Relaxed crystal structures

Sn2GeS3 (Pnma), relaxed in r2SCAN+rVV10:
{"group": "Pnma", "cell": {"a": 10.96, "b": 11.495, "c": 4.474}, "sites": [["Ge", "4c", 0.1307, 0.25, 0.1485], ["Sn", "8d", 0.114, 0.5841, 0.1315], ["S", "4c", 0.8465, 0.25, 0.4712], ["S", "8d", 0.8506, 0.5903, 0.4966]]}

CaSn2S3 (P-3m1), relaxed in r2SCAN+rVV10:
{"group": "P-3m1", "cell": {"a": 4.075, "c": 10.074}, "sites": [["Ca", "1a", 0, 0, 0], ["Sn", "2d", "2/3", "1/3", 0.332], ["S", "2d", "1/3", "2/3", 0.1589], ["S", "1b", 0, 0, 0.5]]}

SnS (Fm-3m), relaxed in r2SCAN+rVV10:
{"group": "Fm-3m", "cell": {"a": 5.793}, "sites": [["Sn", "4a", 0, 0, 0], ["S", "4b", 0.5, 0.5, 0.5]]}

W2TeS3 (P63/mmc), relaxed in r2SCAN+rVV10:
{"group": "P6_3/mmc", "cell": {"a": 6.498, "c": 13.236}, "sites": [["W", "2d", "2/3", "1/3", 0.25], ["W", "6h", 0.1614, 0.3228, 0.25], ["Te", "4f", "1/3", "2/3", 0.1071], ["S", "12k", 0.8328, 0.6656, 0.1335]]}

SrSn2S3 (Imm2), relaxed in r2SCAN+rVV10:
{"group": "Imm2", "cell": {"a": 4.126, "b": 17.668, "c": 4.244}, "sites": [["Sr", "2a", 0, 0, 0], ["Sn", "4d", 0, 0.3334, 0.0043], ["S", "2b", 0, 0.5, 0.0041], ["S", "4d", 0, 0.169, 0.9268]]}

Sn2GeS3 (Pnma), relaxed in r2SCAN+rVV10:
{"group": "Pnma", "cell": {"a": 32.772, "b": 3.845, "c": 4.451}, "sites": [["Sn", "4c", 0.0409, 0.25, 0.1283], ["Sn", "4c", 0.3683, 0.25, 0.1292], ["Ge", "4c", 0.7099, 0.25, 0.1279], ["S", "4c", 0.281, 0.25, 0.5261], ["S", "4c", 0.6201, 0.25, 0.4782], ["S", "4c", 0.9477, 0.25, 0.4794]]}

SnGe2S3 (Pnma), relaxed in r2SCAN+rVV10:
{"group": "Pnma", "cell": {"a": 32.159, "b": 3.731, "c": 4.439}, "sites": [["Ge", "4c", 0.04, 0.25, 0.1308], ["Ge", "4c", 0.3777, 0.25, 0.1311], ["Sn", "4c", 0.7033, 0.25, 0.1254], ["S", "4c", 0.2845, 0.25, 0.4745], ["S", "4c", 0.613, 0.25, 0.516], ["S", "4c", 0.9506, 0.25, 0.5158]]}

Sn2GeS3 (Pnma), relaxed in r2SCAN+rVV10:
{"group": "Pnma", "cell": {"a": 10.988, "b": 3.839, "c": 13.321}, "sites": [["Sn", "4c", 0.1165, 0.25, 0.0424], ["Ge", "4c", 0.1329, 0.25, 0.3773], ["Sn", "4c", 0.1119, 0.25, 0.7072], ["S", "4c", 0.8492, 0.25, 0.8272], ["S", "4c", 0.85, 0.25, 0.506], ["S", "4c", 0.8485, 0.25, 0.161]]}

SnGe2S3 (P21/m), relaxed in r2SCAN+rVV10:
{"group": "P2_1/m", "cell": {"a": 32.198, "b": 3.729, "c": 4.44, "beta": 89.98}, "sites": [["Sn", "2e", 0.042, 0.25, 0.1296], ["Sn", "2e", 0.135, 0.75, 0.6298], ["Ge", "2e", 0.2155, 0.25, 0.3702], ["Ge", "2e", 0.2977, 0.75, 0.87], ["Ge", "2e", 0.3777, 0.25, 0.1267], ["Ge", "2e", 0.4598, 0.75, 0.6266], ["S", "2e", 0.0537, 0.75, 0.5295], ["S", "2e", 0.1231, 0.25, 0.0299], ["S", "2e", 0.2248, 0.75, 0.0176], ["S", "2e", 0.2883, 0.25, 0.5167], ["S", "2e", 0.3871, 0.75, 0.4804], ["S", "2e", 0.4504, 0.25, 0.9805]]}

SnGe2S3 (Pmn21), relaxed in r2SCAN+rVV10:
{"group": "Pmn2_1", "cell": {"a": 3.728, "b": 32.196, "c": 4.444}, "sites": [["Ge", "2a", 0, 0.959, 0.13], ["Sn", "2a", 0, 0.1221, 0.3727], ["Ge", "2a", 0, 0.2966, 0.1311], ["Ge", "2a", 0, 0.4589, 0.3697], ["Ge", "2a", 0, 0.6213, 0.131], ["Sn", "2a", 0, 0.7845, 0.373], ["S", "2a", 0, 0.032, 0.983], ["S", "2a", 0, 0.2032, 0.4733], ["S", "2a", 0, 0.3694, 0.9843], ["S", "2a", 0, 0.5317, 0.5163], ["S", "2a", 0, 0.6942, 0.9841], ["S", "2a", 0, 0.8656, 0.4732]]}

Sn2GeS3 (Pmn21), relaxed in r2SCAN+rVV10:
{"group": "Pmn2_1", "cell": {"a": 11.522, "b": 10.961, "c": 4.453}, "sites": [["Sn", "2a", 0, 0.8616, 0.128], ["Sn", "4b", 0.331, 0.8657, 0.1267], ["Sn", "2a", 0, 0.3631, 0.3716], ["Ge", "4b", 0.3344, 0.3817, 0.3592], ["S", "2a", 0, 0.1012, 0.0156], ["S", "4b", 0.334, 0.1018, 0.0221], ["S", "2a", 0, 0.5969, 0.5178], ["S", "4b", 0.325, 0.5966, 0.4948]]}

Sn2GeS3 (Pnma), relaxed in HSEsol:
{"group": "Pnma", "cell": {"a": 32.594, "b": 3.839, "c": 4.314}, "sites": [["Sn", "4c", 0.0416, 0.25, 0.1129], ["Ge", "4c", 0.3733, 0.25, 0.1302], ["Sn", "4c", 0.7047, 0.25, 0.1244], ["S", "4c", 0.284, 0.25, 0.4723], ["S", "4c", 0.6192, 0.25, 0.5152], ["S", "4c", 0.9464, 0.25, 0.4841]]}
